Relaxed structures: Au2In

In Au2In, every In atom was replaced by Pd, Ag or Sn. Each began in the structure of Au2In, and the atoms and the lattice relaxed within its symmetry.

Au2In (I4/mmm), relaxed in PBEsol (our DFT code):
{"group": "I4/mmm", "cell": {"a": 3.645, "c": 8.472}, "sites": [["Au", "4e", 0, 0, 0.3325], ["In", "2a", 0, 0, 0]]}

Au2In (I4/mmm), relaxed in AM05 (VASP):
{"group": "I4/mmm", "cell": {"a": 3.636, "c": 8.481}, "sites": [["Au", "4e", 0, 0, 0.3326], ["In", "2a", 0, 0, 0]]}

Au2Pd (I4/mmm), unstable to distortion according to a learned potential, relaxed in PBEsol (our DFT code) (doubtful):
{"group": "I4/mmm", "cell": {"a": 3.37, "c": 8.592}, "sites": [["Au", "4e", 0, 0, 0.3345], ["Pd", "2a", 0, 0, 0]]}

Au2Pd (I4/mmm), unstable to distortion according to a learned potential, relaxed in AM05 (VASP):
{"group": "I4/mmm", "cell": {"a": 3.358, "c": 8.613}, "sites": [["Au", "4e", 0, 0, 0.3346], ["Pd", "2a", 0, 0, 0]]}

Au2Pd (I4/mmm), unstable to distortion according to a learned potential, relaxed in r2SCAN (our DFT code):
{"group": "I4/mmm", "cell": {"a": 3.404, "c": 8.677}, "sites": [["Au", "4e", 0, 0, 0.3348], ["Pd", "2a", 0, 0, 0]]}

Au2Ag (I4/mmm), unstable to distortion according to a learned potential, relaxed in PBEsol (our DFT code):
{"group": "I4/mmm", "cell": {"a": 3.383, "c": 8.903}, "sites": [["Ag", "2a", 0, 0, 0], ["Au", "4e", 0, 0, 0.3339]]}

Au2Ag (I4/mmm), unstable to distortion according to a learned potential, relaxed in AM05 (VASP):
{"group": "I4/mmm", "cell": {"a": 3.372, "c": 8.926}, "sites": [["Ag", "2a", 0, 0, 0], ["Au", "4e", 0, 0, 0.3338]]}

Au2Ag (I4/mmm), unstable to distortion according to a learned potential, relaxed in r2SCAN (our DFT code):
{"group": "I4/mmm", "cell": {"a": 3.451, "c": 8.868}, "sites": [["Ag", "2a", 0, 0, 0], ["Au", "4e", 0, 0, 0.3338]]}

Au2Sn (I4/mmm), relaxed in AM05 (VASP):
{"group": "I4/mmm", "cell": {"a": 3.693, "c": 8.464}, "sites": [["Au", "4e", 0, 0, 0.3317], ["Sn", "2a", 0, 0, 0]]}

Au2Sn (I4/mmm), relaxed in r2SCAN (our DFT code):
{"group": "I4/mmm", "cell": {"a": 3.803, "c": 8.341}, "sites": [["Au", "4e", 0, 0, 0.3323], ["Sn", "2a", 0, 0, 0]]}

Au2Ag (I4/mmm), held on the lattice of Au2In, relaxed in PBEsol (our DFT code):
{"group": "I4/mmm", "cell": {"a": 3.645, "c": 8.47}, "sites": [["Ag", "2a", 0, 0, 0], ["Au", "4e", 0, 0, 0.3326]]}

Au2Ag (I4/mmm), held on the lattice of Au2In, relaxed in AM05 (VASP):
{"group": "I4/mmm", "cell": {"a": 3.636, "c": 8.482}, "sites": [["Ag", "2a", 0, 0, 0], ["Au", "4e", 0, 0, 0.3327]]}

Au2Ag (I4/mmm), held on the lattice of Au2In, relaxed in r2SCAN (our DFT code):
{"group": "I4/mmm", "cell": {"a": 3.707, "c": 8.465}, "sites": [["Ag", "2a", 0, 0, 0], ["Au", "4e", 0, 0, 0.333]]}
